Relaxed crystal structures

Mg2SnF6 (P-31m), relaxed in HSE06:
{"group": "P-31m", "cell": {"a": 5.27, "c": 5.151}, "sites": [["Mg", "2c", "1/3", "2/3", 0], ["Sn", "1b", 0, 0, 0.5], ["F", "6k", 0.3661, 0, 0.2089]]}

Mg2SnF6 (C2/c), relaxed in HSE06:
{"group": "C2/c", "cell": {"a": 16.743, "b": 4.868, "c": 5.508, "beta": 90.17}, "sites": [["Sn", "4e", 0, 0.2611, 0.25], ["Mg", "8f", 0.3237, 0.2416, 0.3378], ["F", "8f", 0.4328, 0.4226, 0.3985], ["F", "8f", 0.3678, 0.0407, 0.0628], ["F", "8f", 0.2171, 0.0571, 0.3614]]}
